Relaxed structures from a DFT study of these cases:
- (cyclopentadienyl)tris(dimethylamido)hafnium adsorbed on a full inhibitor layer of hexafluoroacetylacetone (enol) (bound by Hhfac → C5HO2F6* + ½ H2; 2.0 per nm²) on bare W(110)
- the reaction HfCp(NMe2)3 → C11H22HfN3* + H* (by C-H scission; HfCp(NMe2)3 = (cyclopentadienyl)tris(dimethylamido)hafnium) at a full inhibitor layer of hexafluoroacetylacetone (enol) (bound by Hhfac → C5HO2F6* + ½ H2; 2.0 per nm²) on bare W(110)
- (cyclopentadienyl)tris(dimethylamido)hafnium adsorbed on a full inhibitor layer of hexafluoroacetylacetone (enol) (bound by Hhfac → C5HO2F6* + ½ H2; 2.0 per nm²), less one molecule per cell, on bare W(110)
- the reaction HfCp(NMe2)3 → C11H22HfN3* + H* (by C-H scission; HfCp(NMe2)3 = (cyclopentadienyl)tris(dimethylamido)hafnium) at a full inhibitor layer of hexafluoroacetylacetone (enol) (bound by Hhfac → C5HO2F6* + ½ H2; 2.0 per nm²), less one molecule per cell, on bare W(110)

They can include metastable forms and reference structures, such as a clean host or a free molecule. Learned potentials proposed many of the starting structures, and made any amorphous part.

A slab (C21F12H25HfN3O4W84), relaxed in r2SCAN+rVV10 with the first 42 atoms held:
150
Lattice="12.9382 0 0 -5.9863 11.47 0 0 0 27.5" pbc="T T F"
W 3.862 0.273 6
W 11.586 0.819 6
W 6.373 1.365 6
W 1.159 1.912 6
W 8.883 2.458 6
W 3.669 3.004 6
W -1.545 3.55 6
W 6.179 4.096 6
W 0.965 4.643 6
W 8.69 5.189 6
W 3.476 5.735 6
W -1.738 6.281 6
W 5.986 6.827 6
W 0.772 7.374 6
W 8.497 7.92 6
W 3.283 8.466 6
W -1.931 9.012 6
W 5.793 9.558 6
W 0.579 10.104 6
W -4.635 10.651 6
W 3.09 11.197 6
W 0 0 8.235
W 7.724 0.546 8.235
W 2.51 1.092 8.235
W 10.235 1.639 8.235
W 5.021 2.185 8.235
W -0.193 2.731 8.235
W 7.531 3.277 8.235
W 2.317 3.823 8.235
W 10.042 4.37 8.235
W 4.828 4.916 8.235
W -0.386 5.462 8.235
W 7.338 6.008 8.235
W 2.124 6.554 8.235
W -3.09 7.101 8.235
W 4.635 7.647 8.235
W -0.579 8.193 8.235
W 7.145 8.739 8.235
W 1.931 9.285 8.235
W -3.283 9.832 8.235
W 4.441 10.378 8.235
W -0.772 10.924 8.235
W 11.575 0.825 10.427
W 6.157 4.096 10.428
W 6.001 6.82 10.445
W 0.759 7.383 10.439
W 5.769 9.571 10.444
W 3.855 0.263 10.483
W 6.375 1.382 10.477
W 1.148 1.897 10.498
W 8.888 2.445 10.49
W 3.656 2.996 10.478
W -1.556 3.535 10.479
W 0.968 4.628 10.474
W 8.698 5.174 10.499
W 3.472 5.733 10.506
W -1.745 6.255 10.467
W 8.525 7.932 10.491
W 3.269 8.445 10.516
W -1.927 8.996 10.467
W 0.584 10.114 10.464
W -4.627 10.643 10.52
W 3.082 11.18 10.48
W 5.003 2.132 12.641
W -0.219 2.748 12.613
W 4.803 4.902 12.615
W -0.4 5.463 12.612
W 7.306 5.994 12.591
W -0.573 8.172 12.565
W 7.107 8.708 12.612
W 4.469 10.382 12.584
W -0.724 10.864 12.603
W 2.577 1.071 12.681
W 10.21 1.639 12.657
W 7.443 3.338 12.681
W 2.292 3.76 12.688
W 1.998 6.498 12.696
W -3.07 7.04 12.742
W 4.748 7.628 12.706
W 6.885 11.454 12.697
W 7.736 0.491 12.761
W 10.015 4.357 12.787
W 1.888 9.234 12.818
W -3.136 9.798 12.767
H 9.785 5.704 14.065
O 4.195 9.034 14.182
O 4.334 6.273 14.259
O -3.634 8.498 14.35
O -3.645 11.246 14.294
C 9.013 2.998 14.352
C 8.999 1.446 14.551
C 2.972 6.301 14.639
C 7.924 8.601 14.625
C 7.285 9.912 14.646
C -5.024 11.241 14.64
C 6.758 2.225 14.675
C 2.29 7.606 14.689
C 7.603 1.009 14.831
C 7.616 3.409 14.783
C 2.887 8.957 14.758
H 9.768 0.96 15.146
H 5.745 2.225 15.1
F 7.475 6.329 15.14
F 2.61 4.017 15.225
H 6.338 9.893 15.177
H -0.319 4.188 15.266
H 7.354 4.344 15.262
H 1.377 7.552 15.276
H 7.401 0.307 15.628
C 2.713 5.311 15.728
H -1.072 6.568 15.732
C 7.476 7.624 15.66
C 0.753 0.525 15.918
F 1.249 1.773 15.88
H -1.231 2.887 16.031
F 6.238 7.836 16.096
F 12.373 0.614 16.202
C -0.832 3.9 16.207
C 2.941 9.479 16.163
F 3.652 10.617 16.277
F 1.577 5.545 16.384
Hf 9.381 3.715 16.57
N -1.889 4.818 16.555
F 3.702 5.249 16.628
C -1.476 6.189 16.69
F 8.291 7.578 16.72
F 1.706 9.707 16.652
H 6.102 4.545 16.782
H -0.073 3.806 16.993
H -2.325 6.816 16.96
F 3.529 8.593 17.002
F -4.65 11.385 16.975
H -0.693 6.306 17.45
H 7.594 1.881 17.618
N 8.007 4.719 17.663
C 6.572 4.867 17.711
N 9.693 2.113 17.767
H 6.279 5.911 17.883
H 8.46 0.429 18.122
C 8.441 1.522 18.215
H 11.734 2.12 18.266
H 10.933 0.559 18.475
H 6.133 4.271 18.526
C 10.802 1.645 18.569
H 9.698 5.022 18.901
C 8.614 5.184 18.905
H 8.449 6.26 19.048
H 8.227 1.769 19.265
H 10.638 1.866 19.635
H 8.203 4.658 19.778
